Relaxed structures from a DFT study of interstitial Cl at the Cd core of the 30° Shockley partial in CdTe (F-43m)

They can include metastable forms and reference structures, such as a clean host or a free molecule. Learned potentials proposed many of the starting structures, and made any amorphous part.

Carriers that the clean core traps (288 Cd and 288 Te atoms, charge -2), relaxed in r2SCAN:
576
Lattice="24.8616 -22.7179 1.0841 23.4425 22.7179 -1.3517 0 0 18.5481" pbc="T T T"
Cd 33.178 11.874 -0.667
Te 30.519 10.888 -0.551
Cd 17.087 11.752 -0.552
Te 17.125 14.612 -0.551
Te 19.814 7.052 -0.49
Te 27.888 7.087 -0.455
Cd 30.543 8.062 -0.529
Te 22.48 10.842 -0.488
Cd 25.155 11.8 -0.49
Te 25.175 14.639 -0.464
Cd 19.814 15.551 -0.473
Cd 27.85 15.614 -0.506
Cd 27.96 4.254 -0.358
Cd 22.489 7.997 -0.448
Te 19.883 18.403 -0.391
Te 27.898 18.447 -0.421
Cd 22.575 19.371 -0.373
Te 30.877 -0.51 -0.13
Cd 17.45 0.373 -0.055
Cd 25.52 0.466 -0.137
Cd 33.493 0.511 -0.124
Te 20.354 -4.251 0.127
Cd 31.102 -3.352 0.108
Cd 23.014 -3.312 0.059
Te 36.621 -4.217 0.209
Te 17.764 -8.034 0.345
Cd 36.602 -7.099 0.326
Cd 15.044 -3.247 0.344
Cd 12.417 -7.074 0.614
Cd 39.331 -3.391 0.607
Te 9.738 -8.03 0.731
Te 12.399 -4.278 0.69
Cd 7.135 -3.279 0.848
Te 39.591 -0.51 0.902
Te 47.589 -0.5 0.852
Cd 44.941 0.466 0.912
Te 7.233 -0.447 0.962
Cd 4.597 0.503 1.084
Te 4.871 3.335 1.325
Cd 7.594 4.255 1.336
Cd 39.951 4.378 1.32
Te 7.655 7.106 1.44
Te 39.927 7.183 1.407
Cd 37.234 0.757 1.57
Te 13.119 3.176 1.616
Te 37.251 3.516 1.635
Cd 10.374 7.978 1.553
Cd 34.536 8.134 1.626
Te 34.53 10.945 1.643
Cd 13.071 11.782 1.643
Te 15.764 7.03 1.736
Cd 15.778 4.165 1.784
Te 31.899 7.118 1.786
Cd 18.442 7.971 1.821
Te 18.446 10.827 1.773
Te 26.506 10.864 1.828
Cd 21.125 11.772 1.828
Cd 29.173 11.834 1.773
Te 21.158 14.62 1.845
Te 29.182 14.664 1.806
Te 21.267 3.298 1.935
Cd 31.939 4.294 1.869
Te 23.86 7.076 1.877
Cd 26.528 8.028 1.861
Cd 23.839 15.58 1.858
Te 23.898 18.422 1.94
Cd 26.581 19.402 1.906
Cd 13.597 0.308 1.987
Te 29.311 3.292 1.967
Cd 23.932 4.237 1.969
Te 26.874 -0.492 2.191
Te 34.872 -0.507 2.207
Cd 21.51 0.471 2.175
Cd 29.525 0.465 2.174
Te 18.873 -0.487 2.258
Cd 24.397 -18.445 2.44
Te 24.378 -4.257 2.382
Te 32.492 -4.27 2.441
Cd 27.049 -3.326 2.373
Te 21.714 -19.421 2.512
Te 24.47 -15.608 2.527
Cd 27.158 -14.658 2.5
Te 27.174 -11.816 2.523
Cd 29.863 -10.887 2.539
Te 21.78 -8.028 2.542
Te 29.849 -8.039 2.494
Cd 24.453 -7.091 2.484
Cd 32.54 -7.131 2.55
Cd 35.187 -3.377 2.494
Cd 19.007 -3.31 2.453
Cd 19.172 -14.617 2.622
Te 35.246 -11.873 2.621
Cd 21.82 -10.856 2.567
Te 16.369 -4.286 2.628
Te 19.144 -11.798 2.667
Te 37.948 -8.064 2.658
Cd 16.419 -7.095 2.672
Cd 13.771 -10.849 2.848
Cd 40.646 -7.163 2.849
Te 13.752 -8.039 2.914
Te 40.702 -4.297 2.923
Cd 43.413 -3.372 3.014
Cd 11.123 -3.277 3.035
Cd 8.411 -7.074 3.058
Te 8.44 -4.255 3.147
Te 43.594 -0.52 3.221
Cd 40.978 0.509 3.226
Te 11.188 -0.473 3.327
Cd 8.579 0.537 3.261
Te 3.267 -0.474 3.396
Cd 0.618 0.48 3.447
Te 41.183 3.317 3.623
Te 8.949 3.344 3.662
Cd 38.587 8.12 3.739
Cd 11.719 4.176 3.864
Te 11.702 7.041 3.896
Te 35.9 7.217 3.935
Cd 35.857 4.418 3.967
Te 14.41 10.821 3.976
Cd 33.179 11.877 3.971
Te 17.213 3.278 4.146
Cd 14.4 7.949 4.051
Cd 30.543 8.062 4.107
Te 22.481 10.847 4.15
Te 30.52 10.889 4.086
Cd 17.093 11.758 4.089
Cd 25.157 11.803 4.148
Te 17.128 14.617 4.088
Cd 27.851 15.615 4.131
Te 33.286 3.32 4.195
Cd 19.882 4.219 4.244
Te 19.819 7.065 4.153
Te 27.888 7.087 4.181
Cd 22.494 8.004 4.192
Te 25.176 14.642 4.173
Cd 19.817 15.553 4.166
Te 19.883 18.404 4.247
Te 27.899 18.448 4.213
Te 25.305 3.296 4.298
Cd 27.959 4.254 4.278
Cd 22.575 19.371 4.266
Te 14.905 -0.504 4.497
Te 22.872 -0.482 4.502
Te 30.876 -0.509 4.508
Cd 25.523 0.467 4.498
Cd 33.493 0.511 4.514
Cd 17.526 0.47 4.58
Cd 28.407 -18.443 4.733
Te 28.417 -4.265 4.702
Cd 23.023 -3.312 4.696
Cd 31.1 -3.35 4.744
Te 25.71 -19.403 4.753
Cd 20.424 -18.436 4.838
Te 28.489 -15.599 4.816
Cd 31.191 -14.673 4.847
Cd 23.149 -14.649 4.85
Cd 25.831 -10.873 4.841
Te 25.804 -8.034 4.805
Cd 28.485 -7.108 4.805
Te 20.367 -4.261 4.77
Te 36.621 -4.219 4.845
Te 20.469 -15.606 4.932
Te 23.151 -11.815 4.883
Te 31.212 -11.822 4.861
Cd 33.916 -10.922 4.941
Te 33.915 -8.054 4.876
Cd 20.432 -7.085 4.865
Cd 15.027 -3.281 4.945
Cd 17.801 -10.858 4.995
Te 17.769 -8.042 4.985
Cd 36.601 -7.101 4.961
Te 15.12 -11.785 5.155
Cd 39.331 -3.392 5.243
Cd 12.419 -7.083 5.25
Te 12.395 -4.278 5.349
Te 9.737 -8.026 5.37
Cd 7.138 -3.284 5.476
Te 39.592 -0.511 5.538
Te 47.586 -0.501 5.491
Te 7.249 -0.45 5.586
Cd 44.938 0.466 5.55
Cd 4.611 0.503 5.719
Cd 12.494 0.303 5.826
Te 4.882 3.334 5.961
Cd 7.609 4.249 5.994
Cd 39.952 4.378 5.957
Te 39.927 7.182 6.044
Te 7.66 7.102 6.085
Cd 37.235 0.757 6.205
Te 13.035 3.166 6.182
Cd 10.383 7.958 6.236
Te 37.252 3.516 6.273
Cd 34.536 8.134 6.263
Te 34.531 10.945 6.28
Cd 13.067 11.787 6.281
Cd 15.746 4.071 6.441
Te 15.74 6.965 6.377
Te 31.899 7.118 6.423
Te 18.437 10.806 6.411
Cd 29.174 11.832 6.41
Te 29.179 14.661 6.443
Cd 31.938 4.295 6.506
Te 23.864 7.077 6.514
Cd 18.409 7.945 6.461
Cd 26.532 8.028 6.499
Te 26.506 10.864 6.465
Cd 21.116 11.762 6.467
Te 21.155 14.612 6.483
Cd 23.835 15.577 6.495
Cd 26.584 19.4 6.543
Te 21.275 3.297 6.578
Te 29.31 3.292 6.604
Cd 23.939 4.238 6.608
Te 23.899 18.42 6.577
Te 26.872 -0.491 6.829
Te 34.873 -0.507 6.844
Cd 21.521 0.469 6.808
Cd 29.524 0.465 6.812
Te 18.883 -0.481 6.89
Te 24.379 -4.256 7.023
Cd 27.05 -3.326 7.012
Te 21.712 -19.421 7.149
Cd 24.395 -18.445 7.077
Cd 27.156 -14.657 7.135
Te 29.848 -8.038 7.129
Cd 24.453 -7.09 7.122
Te 32.492 -4.269 7.076
Cd 35.188 -3.377 7.13
Cd 18.991 -3.307 7.072
Te 24.469 -15.608 7.163
Te 27.173 -11.815 7.159
Cd 21.821 -10.855 7.206
Cd 29.862 -10.885 7.174
Te 21.78 -8.028 7.184
Cd 32.539 -7.128 7.181
Cd 19.173 -14.617 7.26
Te 35.248 -11.886 7.271
Te 19.145 -11.799 7.306
Te 37.947 -8.061 7.296
Cd 16.42 -7.08 7.301
Te 16.356 -4.275 7.258
Cd 13.771 -10.845 7.484
Cd 40.645 -7.161 7.487
Te 13.755 -8.035 7.553
Te 40.702 -4.296 7.561
Cd 8.406 -7.075 7.698
Cd 43.412 -3.371 7.651
Cd 11.083 -3.216 7.666
Te 8.425 -4.259 7.786
Te 43.593 -0.519 7.859
Cd 8.644 0.43 7.901
Cd 40.977 0.51 7.863
Te 3.272 -0.475 8.026
Cd 0.622 0.48 8.081
Te 11.233 -0.485 8.155
Te 8.931 3.281 8.31
Te 41.183 3.317 8.26
Cd 38.587 8.121 8.376
Cd 11.704 4.032 8.522
Te 11.71 6.945 8.549
Cd 35.857 4.419 8.604
Te 35.9 7.218 8.572
Te 14.404 10.809 8.607
Cd 33.178 11.874 8.607
Cd 14.381 7.937 8.674
Cd 30.543 8.062 8.745
Te 30.519 10.888 8.723
Cd 17.087 11.752 8.722
Te 17.125 14.612 8.724
Te 17.201 3.226 8.79
Te 33.286 3.32 8.832
Te 19.814 7.052 8.784
Te 27.888 7.087 8.819
Cd 22.489 7.997 8.826
Te 22.48 10.842 8.786
Cd 25.155 11.8 8.784
Te 25.175 14.639 8.81
Cd 19.814 15.551 8.801
Cd 27.85 15.613 8.768
Te 25.306 3.296 8.938
Cd 19.853 4.203 8.873
Cd 27.96 4.254 8.916
Te 19.883 18.403 8.883
Te 27.898 18.447 8.853
Cd 22.575 19.371 8.901
Te 14.865 -0.557 8.963
Te 22.868 -0.481 9.144
Te 30.877 -0.511 9.144
Cd 25.52 0.466 9.137
Cd 17.45 0.373 9.219
Cd 33.493 0.511 9.15
Te 28.419 -4.266 9.339
Cd 23.014 -3.312 9.333
Te 25.71 -19.404 9.388
Cd 28.407 -18.444 9.364
Te 25.805 -8.035 9.442
Cd 28.487 -7.109 9.443
Te 20.354 -4.251 9.401
Cd 31.102 -3.352 9.382
Cd 20.424 -18.437 9.476
Te 28.485 -15.6 9.451
Cd 23.151 -14.651 9.488
Cd 31.183 -14.668 9.48
Te 23.153 -11.816 9.52
Te 31.21 -11.817 9.496
Cd 25.833 -10.873 9.479
Te 33.913 -8.042 9.512
Cd 20.427 -7.075 9.502
Te 36.621 -4.217 9.483
Te 20.47 -15.607 9.57
Cd 17.799 -10.852 9.631
Cd 33.91 -10.905 9.571
Te 17.764 -8.034 9.619
Cd 36.602 -7.099 9.6
Cd 15.044 -3.247 9.617
Te 15.12 -11.783 9.791
Cd 12.416 -7.074 9.888
Cd 39.332 -3.391 9.881
Te 9.738 -8.03 10.005
Te 12.399 -4.278 9.964
Cd 7.135 -3.279 10.122
Te 47.589 -0.5 10.126
Te 39.591 -0.51 10.175
Te 7.233 -0.447 10.236
Cd 44.94 0.466 10.187
Cd 4.597 0.503 10.358
Te 4.871 3.335 10.599
Cd 7.594 4.255 10.61
Cd 39.952 4.378 10.595
Te 7.655 7.106 10.714
Te 39.927 7.183 10.681
Cd 37.234 0.757 10.844
Cd 10.374 7.978 10.827
Te 13.119 3.176 10.89
Te 37.251 3.516 10.91
Cd 34.536 8.134 10.9
Te 34.53 10.945 10.917
Cd 13.072 11.782 10.917
Te 15.764 7.03 11.01
Te 18.446 10.827 11.048
Cd 29.174 11.834 11.047
Cd 15.778 4.165 11.058
Cd 31.939 4.294 11.143
Te 31.899 7.118 11.061
Cd 18.442 7.971 11.095
Cd 26.528 8.028 11.135
Te 26.506 10.864 11.102
Cd 21.125 11.772 11.102
Te 21.158 14.62 11.119
Te 29.182 14.664 11.08
Cd 23.839 15.58 11.132
Te 21.266 3.298 11.209
Te 29.311 3.292 11.241
Cd 23.932 4.237 11.243
Te 23.86 7.076 11.151
Te 23.898 18.422 11.214
Cd 26.581 19.402 11.18
Cd 13.596 0.308 11.261
Cd 21.51 0.471 11.449
Cd 29.525 0.465 11.448
Te 18.873 -0.487 11.532
Te 26.874 -0.492 11.465
Te 34.872 -0.507 11.481
Cd 27.049 -3.326 11.647
Cd 24.397 -18.445 11.714
Te 24.378 -4.257 11.656
Te 32.493 -4.27 11.715
Cd 19.007 -3.31 11.727
Te 21.714 -19.421 11.786
Te 24.47 -15.608 11.801
Cd 27.158 -14.658 11.774
Te 27.174 -11.816 11.797
Cd 21.82 -10.856 11.841
Cd 29.863 -10.887 11.814
Te 21.78 -8.028 11.816
Te 29.849 -8.039 11.768
Cd 24.452 -7.091 11.758
Cd 32.54 -7.131 11.824
Cd 35.187 -3.377 11.768
Cd 19.172 -14.617 11.896
Te 35.246 -11.873 11.895
Te 19.144 -11.798 11.941
Te 37.948 -8.064 11.932
Cd 16.419 -7.095 11.946
Te 16.369 -4.286 11.902
Cd 13.771 -10.849 12.122
Cd 40.645 -7.162 12.124
Te 13.752 -8.038 12.189
Te 40.702 -4.296 12.198
Cd 8.411 -7.074 12.332
Cd 43.413 -3.372 12.287
Cd 11.123 -3.277 12.309
Te 8.44 -4.255 12.421
Te 43.594 -0.52 12.495
Cd 8.579 0.537 12.535
Cd 40.978 0.507 12.498
Te 11.188 -0.473 12.601
Te 3.267 -0.474 12.67
Cd 0.618 0.48 12.72
Te 8.949 3.344 12.936
Te 41.183 3.315 12.897
Cd 38.587 8.12 13.013
Cd 11.719 4.176 13.138
Cd 35.857 4.419 13.242
Te 11.702 7.041 13.17
Te 35.9 7.217 13.209
Te 14.41 10.821 13.25
Cd 33.179 11.876 13.244
Cd 14.4 7.949 13.325
Te 17.213 3.278 13.42
Te 19.819 7.065 13.427
Cd 30.543 8.062 13.381
Te 22.482 10.847 13.424
Te 30.52 10.889 13.36
Cd 17.093 11.758 13.363
Cd 25.157 11.803 13.422
Te 17.128 14.617 13.362
Te 25.176 14.642 13.447
Cd 19.817 15.553 13.44
Cd 27.852 15.615 13.405
Te 33.286 3.32 13.469
Cd 19.882 4.219 13.518
Te 27.888 7.087 13.455
Cd 22.494 8.004 13.466
Te 19.883 18.404 13.521
Te 27.899 18.448 13.487
Cd 22.575 19.371 13.54
Te 25.305 3.296 13.572
Cd 27.959 4.254 13.552
Te 14.905 -0.504 13.771
Te 22.872 -0.482 13.776
Te 30.876 -0.509 13.782
Cd 25.523 0.467 13.772
Cd 33.492 0.511 13.788
Cd 17.526 0.469 13.854
Te 25.71 -19.403 14.027
Cd 28.407 -18.443 14.007
Te 20.367 -4.261 14.044
Te 28.417 -4.265 13.976
Cd 23.023 -3.312 13.97
Cd 31.1 -3.35 14.018
Cd 20.423 -18.436 14.112
Te 28.489 -15.599 14.09
Cd 31.191 -14.673 14.121
Cd 23.149 -14.649 14.124
Te 31.213 -11.822 14.135
Cd 25.831 -10.873 14.115
Te 25.804 -8.034 14.079
Cd 20.432 -7.085 14.139
Cd 28.485 -7.108 14.079
Te 36.622 -4.219 14.119
Te 20.469 -15.606 14.206
Te 23.151 -11.815 14.157
Cd 33.916 -10.921 14.215
Te 33.916 -8.054 14.15
Cd 36.602 -7.101 14.235
Cd 15.027 -3.281 14.219
Cd 17.801 -10.858 14.269
Te 17.769 -8.042 14.259
Te 15.12 -11.785 14.429
Cd 12.419 -7.083 14.524
Cd 39.332 -3.39 14.517
Te 9.737 -8.026 14.643
Te 12.395 -4.278 14.623
Cd 7.138 -3.284 14.75
Te 39.593 -0.51 14.813
Te 47.586 -0.501 14.765
Cd 44.938 0.466 14.824
Te 7.249 -0.45 14.86
Cd 4.611 0.504 14.993
Cd 12.495 0.303 15.101
Te 4.882 3.335 15.235
Cd 39.952 4.376 15.23
Cd 7.61 4.25 15.268
Te 39.927 7.181 15.318
Te 7.66 7.102 15.359
Cd 37.233 0.755 15.478
Te 13.035 3.166 15.456
Te 37.251 3.515 15.547
Cd 10.383 7.958 15.51
Cd 34.536 8.134 15.537
Te 34.531 10.946 15.553
Cd 13.067 11.787 15.555
Cd 15.746 4.071 15.715
Te 15.74 6.965 15.651
Te 31.899 7.118 15.697
Cd 18.41 7.945 15.735
Te 18.437 10.806 15.685
Te 26.506 10.864 15.739
Cd 21.116 11.762 15.741
Cd 29.174 11.832 15.684
Te 29.179 14.661 15.717
Cd 31.938 4.295 15.78
Te 23.864 7.077 15.788
Cd 26.532 8.028 15.773
Te 21.155 14.612 15.757
Cd 23.836 15.577 15.769
Cd 26.584 19.4 15.817
Te 21.275 3.297 15.852
Te 29.31 3.293 15.878
Cd 23.939 4.238 15.882
Te 23.9 18.42 15.851
Te 26.872 -0.491 16.103
Te 34.872 -0.508 16.117
Cd 21.521 0.469 16.082
Cd 29.523 0.465 16.086
Te 18.883 -0.481 16.164
Te 24.379 -4.256 16.297
Te 32.492 -4.269 16.35
Cd 18.991 -3.307 16.346
Cd 27.05 -3.326 16.286
Te 21.712 -19.421 16.423
Cd 24.395 -18.445 16.351
Te 24.469 -15.608 16.437
Cd 27.156 -14.657 16.409
Te 27.173 -11.815 16.433
Cd 29.862 -10.886 16.448
Te 29.848 -8.038 16.403
Cd 24.452 -7.09 16.396
Cd 35.187 -3.378 16.403
Cd 19.173 -14.618 16.534
Te 35.248 -11.886 16.545
Cd 21.821 -10.856 16.48
Te 21.78 -8.028 16.458
Cd 32.539 -7.129 16.455
Te 16.356 -4.275 16.532
Te 19.144 -11.799 16.581
Te 37.947 -8.061 16.57
Cd 16.42 -7.08 16.575
Cd 13.771 -10.846 16.758
Te 13.755 -8.036 16.827
Cd 40.645 -7.161 16.761
Te 40.702 -4.296 16.835
Cd 43.412 -3.371 16.925
Cd 11.083 -3.216 16.94
Cd 8.406 -7.075 16.972
Te 8.425 -4.26 17.06
Te 43.593 -0.52 17.133
Cd 40.977 0.51 17.139
Cd 8.644 0.43 17.175
Te 3.272 -0.475 17.3
Te 11.233 -0.485 17.429
Cd 0.621 0.48 17.355
Te 41.183 3.317 17.534
Te 8.931 3.282 17.584
Cd 38.587 8.121 17.649
Cd 11.704 4.032 17.796
Te 11.71 6.945 17.823
Te 35.9 7.219 17.846
Cd 35.856 4.42 17.877
Cd 14.381 7.937 17.948
Te 14.404 10.809 17.881
Te 17.201 3.226 18.064
Te 33.286 3.32 18.106
Cd 19.854 4.203 18.147
Te 14.865 -0.557 18.237
Te 25.306 3.296 18.212
Te 22.868 -0.481 18.418
Cd 28.407 -18.444 18.638
Te 28.419 -4.266 18.613
Te 25.711 -19.404 18.662
Te 28.485 -15.6 18.725
Te 25.806 -8.035 18.716
Cd 28.487 -7.109 18.717
Cd 20.424 -18.437 18.75
Te 20.47 -15.607 18.844
Cd 23.151 -14.65 18.762
Cd 31.183 -14.668 18.754
Te 23.153 -11.816 18.794
Te 31.21 -11.817 18.77
Cd 25.833 -10.873 18.753
Cd 33.91 -10.905 18.845
Te 33.913 -8.042 18.786
Cd 20.427 -7.075 18.776
Cd 17.8 -10.851 18.905
Te 15.12 -11.784 19.065
